Relaxed point defects in In2TeSe2 (I41md)

Each is one defect in a periodic cell, named by the atoms that it adds and removes. Nearby atoms may have rearranged, and its site needn't be the most stable one. Unless it was free, the lattice is the bulk crystal's, which may come from another functional.

Se in place of one In atom (In19Se21Te10, charge +1), relaxed in r2SCAN+rVV10:
50
Lattice="0 0 -11.4407 11.547 3.849 -5.7203 3.849 -11.547 -5.7203" pbc="T T T"
In 13.538 -3.771 -20.099
Te 11.592 -7.76 -18.917
Se 13.481 -3.87 -17.507
Se 9.553 -3.892 -17.407
In 11.519 -5.644 -17.207
In 11.505 -2.105 -17.146
In 11.7 2.018 -17.087
Te 7.774 -7.762 -16.115
Se 3.81 -9.635 -14.758
Se 11.583 -5.76 -14.605
Se 11.537 -1.939 -14.552
Se 3.852 -5.736 -14.533
Se 11.512 2.009 -14.509
In 5.678 -7.654 -14.371
In 13.427 -7.645 -14.435
In 9.827 -7.744 -14.274
In 9.759 0.026 -14.296
In 5.71 0.102 -14.304
Te 7.7 -3.873 -13.238
Se 5.731 -7.766 -11.787
Se 9.673 -7.695 -11.691
Se 13.686 -7.49 -11.747
Se 9.69 -0.06 -11.699
Se 5.797 0.026 -11.702
Se 2.153 -0.224 -11.633
In 7.681 -5.954 -11.469
In 7.716 -9.494 -11.42
In 7.7 -1.802 -11.444
In 7.782 1.742 -11.37
Te 3.745 -3.852 -10.394
Te 11.434 -3.83 -10.391
Se 7.618 -5.841 -8.882
Se 7.674 -9.597 -8.825
Se 7.631 -1.903 -8.846
Se 7.834 1.907 -8.755
In 5.864 -3.868 -8.665
In 9.392 -3.875 -8.564
In 1.741 -3.793 -8.523
Te 3.978 0.011 -7.509
Te 11.314 0.005 -7.447
Te 2.802 -7.669 -7.157
Se 5.8 -3.962 -6.063
Se 1.877 -3.691 -5.93
Se 3.915 -9.697 -5.785
In 3.739 -5.527 -5.675
In 3.97 -2.05 -5.719
Te 0.171 -0.117 -4.666
Te 7.748 0.171 -4.701
Se 4.062 -1.976 -3.133
In 2.191 -0.135 -2.783

Te in place of one In atom (In19Se20Te11, charge +1), relaxed in r2SCAN+rVV10:
50
Lattice="0 0 -11.4407 11.547 3.849 -5.7203 3.849 -11.547 -5.7203" pbc="T T T"
In 13.517 -3.787 -20.114
Te 11.653 -7.759 -18.925
Se 13.473 -3.862 -17.515
Se 9.54 -3.916 -17.404
In 11.524 -5.647 -17.212
In 11.483 -2.121 -17.155
In 11.604 1.964 -17.122
Te 7.673 -7.735 -16.057
Se 3.831 -9.636 -14.638
Se 11.53 -5.77 -14.61
Se 11.546 -1.944 -14.565
Se 3.789 -5.715 -14.526
Se 11.49 1.986 -14.545
In 13.412 -7.614 -14.429
In 9.797 -7.785 -14.284
In 9.753 -0.007 -14.294
In 5.704 0.086 -14.292
In 5.622 -7.599 -14.24
Te 7.696 -3.862 -13.224
Se 13.792 -7.425 -11.772
Se 5.721 -7.705 -11.673
Se 9.67 -7.709 -11.694
Se 2.182 -0.424 -11.684
Se 9.704 -0.075 -11.695
Se 5.804 0.046 -11.692
In 7.69 -9.47 -11.39
In 7.715 -5.935 -11.447
In 7.695 -1.793 -11.427
In 7.815 1.743 -11.383
Te 3.768 -3.838 -10.408
Te 11.423 -3.85 -10.411
Se 7.654 -5.85 -8.863
Se 7.642 -9.63 -8.797
Se 7.622 -1.909 -8.835
Se 7.837 1.911 -8.765
In 5.875 -3.9 -8.668
In 9.405 -3.862 -8.56
In 1.749 -3.797 -8.554
Te 11.189 -0.039 -7.473
Te 3.955 0.069 -7.523
Te 2.815 -7.587 -7.188
Se 5.812 -3.942 -6.067
Se 1.882 -3.637 -5.963
Te 4.254 -9.629 -5.791
In 3.993 -2.021 -5.773
In 3.732 -5.485 -5.679
Te 0.137 -0.091 -4.691
Te 7.733 0.12 -4.692
Se 4.08 -2.001 -3.18
In 2.183 -0.206 -2.847

In in place of one Se atom (In21Se19Te10, charge +1), loosely relaxed in r2SCAN+rVV10:
50
Lattice="0 0 -11.4407 11.547 3.849 -5.7203 3.849 -11.547 -5.7203" pbc="T T T"
In 13.287 -2.921 -20.007
Te 11.887 -7.713 -18.874
Se 9.538 -3.967 -17.543
Se 13.476 -3.686 -17.544
In 11.605 -5.566 -17.202
In 11.332 -2.079 -17.103
In 11.637 2.171 -17.142
Te 7.762 -7.56 -16.256
In 5.446 -8.109 -14.725
Se 4.035 -5.743 -14.702
Se 11.586 -5.65 -14.597
Se 11.478 -1.991 -14.543
Se 11.604 1.901 -14.546
In 9.734 -7.61 -14.406
In 5.692 0.09 -14.367
In 9.748 0.007 -14.288
In 13.269 -7.581 -14.06
Te 7.616 -3.79 -13.341
In 3.724 -10.707 -12.919
Se 5.667 -7.855 -12.059
Se 9.586 -7.603 -11.806
Se 5.794 0.113 -11.766
Se 9.688 -0.045 -11.702
In 7.505 -5.939 -11.648
Se 2.104 -0.006 -11.618
In 7.711 -9.448 -11.53
Se 13.607 -7.513 -11.484
In 7.665 -1.762 -11.513
In 7.803 1.77 -11.325
Te 3.788 -3.844 -10.483
Te 11.548 -3.825 -10.429
Te 11.528 3.333 -10.022
Se 7.551 -5.806 -9.035
Se 7.716 -9.527 -8.929
Se 7.699 -1.875 -8.922
In 9.385 -3.927 -8.718
In 5.863 -3.774 -8.705
Se 7.687 1.965 -8.742
In 1.803 -3.966 -8.614
Te 3.939 -7.786 -7.538
Te 3.67 -0.037 -7.519
Te 11.427 0.004 -7.441
Se 5.836 -3.762 -6.11
Se 1.935 -3.946 -6.026
In 3.984 -5.637 -5.879
In 3.82 -2.105 -5.708
In 4.145 -9.592 -5.389
Te 7.76 0.098 -4.715
Se 3.948 -1.931 -3.122
In 2.202 0.035 -2.76

In in place of one Se atom (In21Se19Te10, charge +3), relaxed in r2SCAN+rVV10:
50
Lattice="0 0 -11.4407 11.547 3.849 -5.7203 3.849 -11.547 -5.7203" pbc="T T T"
In 13.948 -4.341 -19.803
Te 11.884 -7.673 -18.817
Se 9.667 -3.727 -17.465
Se 13.595 -3.846 -17.273
In 11.67 -1.995 -17.274
In 11.55 -5.526 -17.071
In 11.586 2.206 -17.126
Te 7.581 -7.557 -16.085
Se 11.53 -1.895 -14.679
Se 3.654 -5.887 -14.609
Se 11.486 -5.764 -14.494
In 5.596 0.081 -14.483
Se 11.501 1.957 -14.522
In 9.696 -7.741 -14.371
In 9.66 -0.057 -14.417
In 13.135 -7.793 -14.331
In 6.148 -6.319 -14.103
In 3.672 -10.829 -13.238
Te 7.95 -4.085 -13.167
Se 5.671 0.013 -11.864
Se 9.687 -7.934 -11.758
Se 5.746 -7.454 -11.754
Se 9.569 -0.183 -11.831
Se 13.425 -7.615 -11.713
Se 1.876 0.272 -11.721
In 7.507 -9.398 -11.578
In 7.504 -1.846 -11.531
In 7.721 1.663 -11.457
In 7.948 -6.059 -11.159
Te 3.912 -3.997 -10.269
Te 11.46 3.475 -10.346
Te 11.878 -4.093 -10.236
Se 7.6 -9.534 -8.974
Se 7.788 -1.99 -8.96
Se 7.575 1.786 -8.864
Se 7.883 -5.861 -8.617
In 9.662 -3.869 -8.617
In 1.799 -3.911 -8.529
In 6.039 -3.925 -8.501
Te 3.856 -7.405 -7.779
Te 3.098 0.033 -7.521
Te 11.728 0.172 -7.498
In 3.71 -9.645 -6.309
Se 1.737 -3.9 -5.943
Se 5.694 -3.706 -5.932
In 3.784 -5.564 -5.736
In 3.611 -2.067 -5.743
Te 7.672 0.097 -4.828
Se 3.822 -1.932 -3.149
In 2.103 0.027 -2.901

In in place of one Se atom (In21Se19Te10, charge -1), relaxed in r2SCAN+rVV10:
50
Lattice="0 0 -11.4407 11.547 3.849 -5.7203 3.849 -11.547 -5.7203" pbc="T T T"
In 13.561 -4.279 -20.484
Te 11.972 -7.652 -18.85
Se 13.483 -3.823 -17.772
Se 9.593 -3.831 -17.487
In 11.582 -2.04 -17.324
In 11.591 -5.529 -17.143
In 11.565 2.174 -17.118
Te 7.996 -7.518 -16.317
In 5.668 -8.177 -14.778
Se 3.853 -6.079 -14.664
Se 11.58 -1.924 -14.7
Se 11.653 -5.631 -14.545
Se 11.512 1.962 -14.503
In 9.833 -7.587 -14.345
In 9.748 -0.055 -14.304
In 5.634 0.018 -14.306
In 13.352 -7.604 -14.142
In 3.744 -10.406 -13.203
Te 7.435 -3.755 -13.227
Se 5.762 -7.781 -12.05
Se 9.627 -7.61 -11.749
Se 9.634 -0.029 -11.711
Se 5.736 0.114 -11.709
Se 13.463 -7.629 -11.566
In 7.573 -5.914 -11.55
In 7.704 -9.434 -11.481
Se 1.959 0.084 -11.545
In 7.633 -1.739 -11.392
In 7.731 1.816 -11.364
Te 11.283 -3.512 -10.54
Te 3.796 -3.756 -10.416
Te 11.601 3.564 -10.164
Se 7.728 -9.547 -8.875
Se 7.581 -5.776 -8.938
Se 7.583 -1.837 -8.802
Se 7.756 1.963 -8.77
In 9.382 -3.823 -8.652
In 1.792 -3.841 -8.563
In 5.836 -3.812 -8.588
Te 3.891 -7.831 -7.463
Te 11.556 0.145 -7.518
Te 3.755 -0.079 -7.414
Se 1.88 -3.934 -5.979
Se 5.785 -3.874 -5.993
In 3.871 -5.722 -5.75
In 3.808 -2.155 -5.615
In 3.834 -9.565 -5.206
Te 7.694 -0.006 -4.673
Se 3.853 -1.956 -3.025
In 2.135 0.071 -2.675

In in place of one Se atom (In21Se19Te10, charge -3), relaxed in r2SCAN+rVV10:
50
Lattice="0 0 -11.4407 11.547 3.849 -5.7203 3.849 -11.547 -5.7203" pbc="T T T"
In 13.505 -4.459 -20.32
Te 12.208 -7.078 -19.27
Se 13.643 -3.664 -17.558
Se 9.677 -3.751 -17.441
In 11.677 -1.994 -17.298
In 11.737 -5.423 -17.155
In 11.525 2.22 -17.072
Te 7.928 -7.244 -16.441
In 5.782 -8.421 -14.764
Se 3.915 -6.268 -14.663
Se 11.582 -1.969 -14.658
Se 11.671 -5.771 -14.586
In 9.757 -7.663 -14.522
Se 11.52 1.91 -14.474
In 13.198 -7.903 -14.178
In 5.599 -0.089 -14.239
In 9.746 -0.124 -14.222
Te 7.484 -3.721 -13.171
In 4.037 -10.471 -13.13
Se 9.572 -7.633 -11.886
Se 5.683 -7.688 -11.811
Se 5.614 0.029 -11.676
Se 9.613 -0.041 -11.665
In 7.639 2.027 -11.686
Se 13.321 -7.749 -11.617
Se 1.865 0.166 -11.607
In 7.614 -9.375 -11.461
In 7.567 -5.914 -11.542
In 7.58 -1.664 -11.336
Te 3.842 -3.716 -10.333
Te 11.444 -3.136 -10.335
Te 11.521 3.428 -10.171
Se 7.709 -9.641 -8.872
Se 7.766 -5.781 -8.918
Se 7.543 1.808 -8.887
Se 7.569 -1.866 -8.747
In 9.466 -3.756 -8.605
In 1.799 -3.91 -8.527
In 5.913 -3.932 -8.542
Te 3.871 -7.68 -7.653
Te 11.571 0.194 -7.484
Te 3.647 -0.034 -7.407
Se 1.916 -3.936 -5.95
Se 5.815 -3.912 -5.952
In 3.883 -5.786 -5.705
In 3.853 -2.168 -5.659
In 3.605 -9.491 -5.385
Te 7.682 -0.036 -4.592
Se 3.812 -2.043 -3.057
In 2.086 -0.021 -2.719

In in place of one Se atom (In21Se19Te10, charge +2, atomic moments summing to 0.6 μB), relaxed in r2SCAN+rVV10:
50
Lattice="0 0 -11.4407 11.547 3.849 -5.7203 3.849 -11.547 -5.7203" pbc="T T T"
In 13.935 -4.265 -20.302
Te 11.985 -7.739 -18.919
Se 13.665 -4.004 -17.665
Se 9.748 -3.736 -17.529
In 11.823 -2.065 -17.374
In 11.6 -5.583 -17.203
In 11.579 2.169 -17.162
Te 7.505 -7.538 -16.035
Se 11.658 -1.994 -14.771
Se 3.586 -5.694 -14.597
Se 11.52 -5.715 -14.601
Se 11.487 1.863 -14.56
In 9.734 -0.192 -14.481
In 5.615 0.075 -14.496
In 9.718 -7.682 -14.426
In 13.2 -7.687 -14.196
In 6.035 -6.315 -14.064
Te 7.868 -4.099 -13.17
In 3.676 -10.893 -13.109
Se 9.608 -0.292 -11.882
Se 5.716 0.079 -11.879
Se 9.658 -7.927 -11.806
Se 5.7 -7.481 -11.724
In 7.487 -9.415 -11.58
Se 13.38 -7.717 -11.609
In 7.472 -1.85 -11.536
Se 1.856 0.244 -11.517
In 7.842 1.637 -11.487
In 7.904 -6.073 -11.163
Te 11.642 -3.863 -10.48
Te 3.908 -3.887 -10.358
Te 11.511 3.461 -10.162
Se 7.658 -9.508 -8.967
Se 7.703 -1.915 -8.956
Se 7.632 1.875 -8.913
In 9.597 -3.778 -8.678
Se 7.824 -5.789 -8.627
In 1.827 -3.913 -8.593
In 5.963 -3.869 -8.532
Te 3.112 0.004 -7.504
Te 11.809 0.141 -7.546
Te 3.854 -7.704 -7.411
Se 1.744 -3.927 -6.009
Se 5.675 -3.656 -5.956
In 3.825 -5.561 -5.744
In 3.56 -2.06 -5.675
In 3.628 -9.608 -5.383
Te 7.694 -0.013 -4.841
Se 3.77 -1.852 -3.088
In 2.076 0.167 -2.675

In in place of one Se atom (In21Se19Te10, charge -2, atomic moments summing to 0.6 μB), relaxed in r2SCAN+rVV10:
50
Lattice="0 0 -11.4407 11.547 3.849 -5.7203 3.849 -11.547 -5.7203" pbc="T T T"
In 13.572 -4.399 -20.357
Te 11.925 -7.553 -18.887
Se 13.543 -3.731 -17.573
Se 9.611 -3.797 -17.445
In 11.608 -2.029 -17.269
In 11.652 -5.464 -17.104
In 11.548 2.173 -17.139
Te 7.959 -7.44 -16.359
In 5.683 -8.308 -14.742
Se 3.887 -6.157 -14.681
Se 11.534 -1.953 -14.636
Se 11.635 -5.667 -14.515
Se 11.548 1.919 -14.535
In 9.774 -7.585 -14.388
In 9.746 -0.054 -14.29
In 5.611 -0.01 -14.313
In 13.295 -7.689 -14.152
In 3.823 -10.471 -13.319
Te 7.509 -3.728 -13.191
Se 5.746 -7.689 -11.919
Se 9.623 -7.62 -11.778
Se 9.605 0.039 -11.706
Se 5.698 0.101 -11.722
Se 13.411 -7.69 -11.592
Se 1.953 0.052 -11.613
In 7.651 -9.386 -11.462
In 7.603 -5.899 -11.518
In 7.634 -1.696 -11.365
In 7.659 1.875 -11.442
Te 3.834 -3.786 -10.395
Te 11.363 -3.356 -10.434
Te 11.55 3.613 -10.2
Se 7.705 -9.581 -8.867
Se 7.697 -5.782 -8.905
Se 7.561 -1.846 -8.781
Se 7.657 1.928 -8.831
In 1.801 -3.914 -8.571
In 5.879 -3.895 -8.575
In 9.428 -3.777 -8.61
Te 3.87 -7.721 -7.645
Te 11.523 0.119 -7.509
Te 3.787 -0.038 -7.413
Se 1.909 -3.922 -5.991
Se 5.799 -3.905 -5.989
In 3.866 -5.772 -5.747
In 3.851 -2.161 -5.657
In 3.796 -9.527 -5.373
Te 7.689 0.022 -4.658
Se 3.857 -1.997 -3.06
In 2.108 0.011 -2.726

In in place of one Te atom (In21Se20Te9, charge +1), relaxed in r2SCAN+rVV10:
50
Lattice="0 0 -11.4407 11.547 3.849 -5.7203 3.849 -11.547 -5.7203" pbc="T T T"
In 13.571 -3.893 -20.077
Te 11.448 -7.684 -18.957
Se 13.484 -3.848 -17.466
Se 9.572 -3.822 -17.418
In 11.535 -5.623 -17.17
In 11.514 -2.091 -17.117
In 11.67 2.26 -17.043
Te 7.653 -7.34 -16.18
Se 3.859 -9.611 -14.76
Se 11.726 -5.896 -14.602
Se 3.738 -5.721 -14.551
Se 4.3 -2.11 -14.553
Se 11.505 -1.823 -14.517
Se 11.684 2.127 -14.455
In 5.589 -7.63 -14.413
In 5.722 0.091 -14.38
In 13.059 -8.204 -14.303
In 9.64 -7.518 -14.318
In 9.846 0.245 -14.201
Te 7.925 -3.772 -13.152
Se 1.959 0.194 -11.882
Se 5.762 -7.705 -11.824
Se 5.72 -0.058 -11.79
Se 13.396 -7.789 -11.713
Se 9.654 -7.641 -11.724
In 7.738 -9.466 -11.554
Se 9.63 0.258 -11.563
In 7.686 -5.904 -11.436
In 7.736 -1.72 -11.358
In 7.46 1.858 -11.384
Te 11.494 -3.876 -10.42
Te 3.839 -3.843 -10.376
In 11.463 1.998 -9.651
Se 7.565 -9.745 -8.987
Se 7.671 -5.876 -8.843
Se 7.698 -1.92 -8.785
Se 7.124 1.748 -8.813
In 5.916 -3.911 -8.611
In 9.451 -3.916 -8.595
In 1.804 -3.762 -8.542
Te 3.503 -7.547 -7.58
Te 3.976 -0.06 -7.532
Te 12.194 0.113 -7.304
Se 5.807 -3.964 -6.032
In 3.713 -9.718 -5.938
Se 1.882 -3.674 -5.913
In 3.76 -5.599 -5.683
In 4.018 -2.063 -5.69
Te 7.848 0.327 -4.63
In 2.242 -0.419 -3.028

In in place of one Te atom (In21Se20Te9, charge +3), loosely relaxed in r2SCAN+rVV10:
50
Lattice="0 0 -11.4407 11.547 3.849 -5.7203 3.849 -11.547 -5.7203" pbc="T T T"
In 13.537 -3.702 -20.024
Te 11.534 -7.635 -19.116
Se 9.605 -3.854 -17.42
Se 13.541 -3.813 -17.43
In 11.608 -5.615 -17.287
In 11.551 -2.132 -17.079
In 11.691 2.215 -17.073
Te 7.609 -7.444 -16.126
Se 11.878 -5.96 -14.73
In 5.989 -0.148 -14.704
Se 3.629 -9.6 -14.64
In 13.211 -8.237 -14.462
Se 11.547 -1.971 -14.471
Se 11.517 2.022 -14.488
In 9.715 -7.488 -14.365
Se 3.865 -5.679 -14.417
In 9.819 0.012 -14.395
In 5.552 -7.771 -14.313
Te 7.619 -3.869 -13.218
Se 5.71 -0.087 -12.063
Se 13.426 -7.885 -11.879
Se 9.678 -7.548 -11.782
Se 9.386 0.094 -11.777
Se 5.732 -7.819 -11.707
In 7.806 -9.432 -11.571
In 7.357 1.917 -11.584
In 7.593 -5.939 -11.41
In 7.586 -1.902 -11.359
Se 1.855 0.399 -11.296
Te 11.486 -3.646 -10.398
Te 3.789 -3.797 -10.263
In 11.177 1.263 -9.933
Se 8.273 -9.486 -8.987
Se 7.241 1.768 -8.995
Se 7.63 -5.813 -8.806
Se 7.653 -1.87 -8.799
In 9.431 -3.871 -8.592
In 5.884 -3.855 -8.506
In 1.705 -3.804 -8.489
Te 3.962 0.048 -7.633
Te 3.504 -7.448 -7.452
Te 12.25 0.076 -7.321
Se 5.693 -3.711 -5.921
In 3.466 -9.616 -5.798
Se 1.748 -3.672 -5.814
In 3.752 -1.903 -5.779
In 3.862 -5.541 -5.527
Te 8.022 -0.152 -5.022
Se 3.939 -1.903 -3.172
In 3.135 0.26 -1.979

In in place of one Te atom (In21Se20Te9, charge -1), loosely relaxed in r2SCAN+rVV10:
50
Lattice="0 0 -11.4407 11.547 3.849 -5.7203 3.849 -11.547 -5.7203" pbc="T T T"
In 13.649 -3.895 -19.995
Te 11.506 -7.715 -18.852
Se 9.601 -3.851 -17.377
Se 13.523 -3.888 -17.399
In 11.6 2.11 -17.272
In 11.538 -5.641 -17.061
In 11.571 -2.091 -17.121
Te 7.798 -7.575 -16.017
Se 11.531 1.963 -14.655
Se 3.893 -9.668 -14.612
In 13.573 -7.996 -14.593
Se 3.85 -5.755 -14.505
Se 11.736 -5.813 -14.52
Se 11.509 -1.93 -14.523
In 5.666 -7.711 -14.315
In 9.722 0.048 -14.3
In 9.894 -7.648 -14.207
In 5.502 -0.013 -14.219
Te 7.737 -3.826 -13.143
Se 1.952 0.048 -11.874
Se 13.431 -7.783 -11.838
Se 5.791 -7.728 -11.716
Se 9.602 0.084 -11.691
Se 9.72 -7.613 -11.613
Se 5.673 -0.058 -11.627
In 7.71 -5.92 -11.383
In 7.687 -1.747 -11.368
In 11.537 3.273 -11.38
In 7.817 -9.438 -11.341
In 7.55 1.776 -11.31
Te 3.838 -3.859 -10.329
Te 11.559 -3.9 -10.33
Se 7.675 -9.57 -8.782
Se 7.669 -5.82 -8.783
Se 7.725 -1.914 -8.778
Se 7.548 1.776 -8.735
In 1.747 -3.822 -8.555
In 5.914 -3.851 -8.538
In 9.483 -3.891 -8.534
Te 11.678 -0.069 -7.514
Te 3.662 -7.627 -7.43
Te 3.97 0.039 -7.422
Se 1.879 -3.749 -5.955
Se 5.805 -3.855 -5.947
In 3.79 -9.85 -5.797
In 3.816 -5.578 -5.645
In 3.904 -2.024 -5.625
Te 7.604 -0.01 -4.58
In 1.802 0.022 -3.201
Se 3.812 -1.988 -3.065

In in place of one Te atom (In21Se20Te9, charge -3), loosely relaxed in r2SCAN+rVV10:
50
Lattice="0 0 -11.4407 11.547 3.849 -5.7203 3.849 -11.547 -5.7203" pbc="T T T"
In 13.602 -3.927 -19.905
Te 11.388 -7.581 -18.743
In 11.582 2.043 -17.496
Se 9.52 -3.78 -17.365
Se 13.477 -3.771 -17.36
In 11.453 -1.621 -17.242
In 11.498 -5.434 -16.979
Te 7.716 -7.664 -16.014
Se 11.609 1.788 -14.844
Se 3.848 -9.718 -14.517
In 13.544 -7.736 -14.506
Se 3.83 -5.793 -14.511
Se 11.538 -5.702 -14.427
In 5.614 -7.764 -14.276
In 9.849 -7.664 -14.251
Se 11.493 -2.146 -14.339
In 9.825 -0.126 -14.347
In 5.588 -0.003 -14.268
Te 7.628 -3.852 -13.138
Se 2.001 0.026 -11.776
Se 5.777 -7.76 -11.675
Se 13.421 -7.732 -11.742
Se 5.72 0.004 -11.661
Se 9.6 0.084 -11.74
Se 9.688 -7.641 -11.646
In 7.692 -5.943 -11.374
In 7.689 -1.729 -11.404
In 7.799 -9.47 -11.32
In 7.632 1.835 -11.313
In 11.531 2.805 -10.861
Te 3.887 -4.039 -10.344
Te 11.55 -3.93 -10.298
Se 7.763 -9.562 -8.765
Se 7.707 -5.835 -8.782
Se 7.696 -1.926 -8.818
Se 7.613 1.852 -8.738
In 1.72 -4.084 -8.634
In 5.929 -3.888 -8.531
In 9.498 -3.876 -8.475
Te 11.609 0.758 -8.475
Te 3.88 -7.719 -7.394
Te 4.057 0.006 -7.392
Se 1.927 -3.836 -6.032
Se 5.804 -3.869 -5.942
In 3.84 -9.903 -5.695
In 3.84 -5.629 -5.655
In 3.856 -2.062 -5.608
Te 7.681 -0.043 -4.619
In 1.835 -0.001 -3.088
Se 3.906 -1.982 -3.046

In in place of one Te atom (In21Se20Te9, charge +2, atomic moments summing to 0.6 μB), relaxed in r2SCAN+rVV10:
50
Lattice="0 0 -11.4407 11.547 3.849 -5.7203 3.849 -11.547 -5.7203" pbc="T T T"
In 13.6 -3.876 -20.062
Te 11.462 -7.695 -18.989
Se 13.504 -3.857 -17.453
Se 9.573 -3.856 -17.413
In 11.553 -5.636 -17.198
In 11.517 -2.146 -17.085
In 11.667 2.245 -17.037
Te 7.709 -7.45 -16.18
Se 3.869 -9.614 -14.734
Se 11.777 -5.862 -14.622
Se 3.776 -5.705 -14.521
Se 11.484 -1.83 -14.494
Se 11.661 2.126 -14.457
In 5.613 -7.633 -14.423
In 5.655 0.114 -14.354
In 13.145 -8.118 -14.307
In 9.708 -7.52 -14.315
In 9.823 0.238 -14.224
Te 7.834 -3.763 -13.18
Se 1.94 0.196 -11.869
Se 5.763 -7.701 -11.835
Se 5.694 -0.039 -11.761
Se 13.431 -7.76 -11.749
Se 9.667 -7.615 -11.729
In 7.749 -9.439 -11.578
Se 9.597 0.229 -11.574
In 7.675 -5.893 -11.447
In 7.44 1.87 -11.402
In 7.67 -1.757 -11.341
Te 11.517 -3.835 -10.395
Te 3.818 -3.865 -10.335
In 11.455 1.697 -9.802
Se 7.505 -9.705 -9.004
Se 7.685 -5.884 -8.85
Se 7.687 -1.933 -8.777
Se 7.292 1.762 -8.811
In 5.922 -3.944 -8.592
In 9.457 -3.918 -8.594
In 1.774 -3.768 -8.519
Te 3.542 -7.515 -7.573
Te 4.018 -0.008 -7.593
Te 12.11 0.079 -7.303
Se 5.804 -3.949 -6.007
In 3.72 -9.665 -5.9
Se 1.893 -3.615 -5.871
In 4.072 -2.01 -5.744
In 3.769 -5.591 -5.639
Te 7.789 0.297 -4.612
Se 4.177 -2.073 -3.144
In 2.187 -0.352 -2.977
